Relaxed structures: In0.625Ga0.375As0.5P0.5/In0.75Al0.25As0.8125P0.1875 on InP(001)

Each layer is strained to the substrate's lattice, and an alloy is one quasirandom cell.

A superlattice of the two layers (Al6As32Ga11In31P16), relaxed in r2SCAN:
96
Lattice="8.3226 0 0 0 8.3226 0 0 0 35.2177" pbc="T T T"
In 8.304 0.055 0.637
Ga 4.198 0.052 0.738
In 4.233 4.127 0.824
Ga 8.25 4.104 0.77
As 2.155 0.133 2.102
As 6.189 0.012 2.2
As 1.959 4.039 2.167
P 6.371 4.15 2.26
Ga 6.314 6.214 3.546
In 2.015 6.272 3.545
Ga 2.058 2.06 3.614
Ga 6.272 2.107 3.573
P 4.176 2.106 4.822
P 8.309 1.987 4.916
As 4.264 6.219 4.899
P 8.218 6.341 4.981
Ga 8.25 0.021 6.305
In 4.221 0.067 6.36
In 4.173 4.096 6.408
In 8.303 4.147 6.36
As 1.95 0.017 7.74
P 6.37 0.033 7.765
P 2.07 4.149 7.841
P 6.247 4.146 7.865
In 6.315 2.064 9.311
In 2.052 6.226 9.313
In 6.274 6.276 9.268
In 2.005 2.103 9.357
As 4.185 1.973 10.826
As 4.179 6.36 10.849
P 8.292 2.183 10.894
As 8.305 6.141 10.919
Ga 4.191 0.02 12.314
In 8.305 0.059 12.312
Ga 8.253 4.094 12.315
In 4.231 4.154 12.289
As 2.189 0.1 13.736
As 1.99 4.068 13.671
As 6.147 0.004 13.824
P 6.336 4.148 13.761
Ga 2.107 2.113 15.145
Ga 6.229 2.154 15.129
Ga 6.275 6.16 15.114
In 2.056 6.222 15.155
P 0.004 2.079 16.364
P 4.167 2.215 16.46
P 8.204 6.236 16.497
As 4.28 6.107 16.578
In 8.267 0.042 17.897
In 4.208 0.076 17.899
In 0.006 4.111 17.916
Al 4.149 4.075 17.975
P 2.169 4.135 19.317
As 6.155 4.019 19.422
As 2.075 8.32 19.404
As 6.241 0.12 19.541
In 2.089 2.132 20.92
In 2.102 6.164 20.89
In 6.23 6.198 20.9
Al 6.236 2.109 20.965
As 4.263 2.107 22.415
As 8.222 2.117 22.405
As 4.172 6.209 22.485
As 8.318 6.202 22.459
In 4.217 0.014 23.984
In 8.259 0.011 23.984
In 4.211 4.141 24.07
In 8.268 4.146 24.071
As 2.085 0.004 25.471
P 2.081 4.15 25.457
P 6.236 4.158 25.655
As 6.226 8.32 25.687
In 2.1 2.129 26.979
Al 6.221 2.15 26.987
In 2.101 6.186 26.978
Al 6.222 6.167 26.991
As 8.225 2.112 28.393
As 8.219 6.21 28.411
As 4.257 2.194 28.482
As 4.265 6.127 28.498
In 8.267 0.01 29.933
In 4.213 0.008 29.954
Al 4.16 4.151 29.982
In 8.31 4.15 30.025
P 2.2 4.164 31.348
As 2.066 8.314 31.45
As 6.109 4.079 31.497
As 6.255 0.088 31.594
In 2.116 2.151 32.936
Al 6.215 2.113 32.972
In 2.11 6.165 32.954
In 6.22 6.217 33.03
As 8.223 2.23 34.381
As 4.269 2.018 34.465
As 0.02 6.098 34.544
As 4.145 6.322 34.606
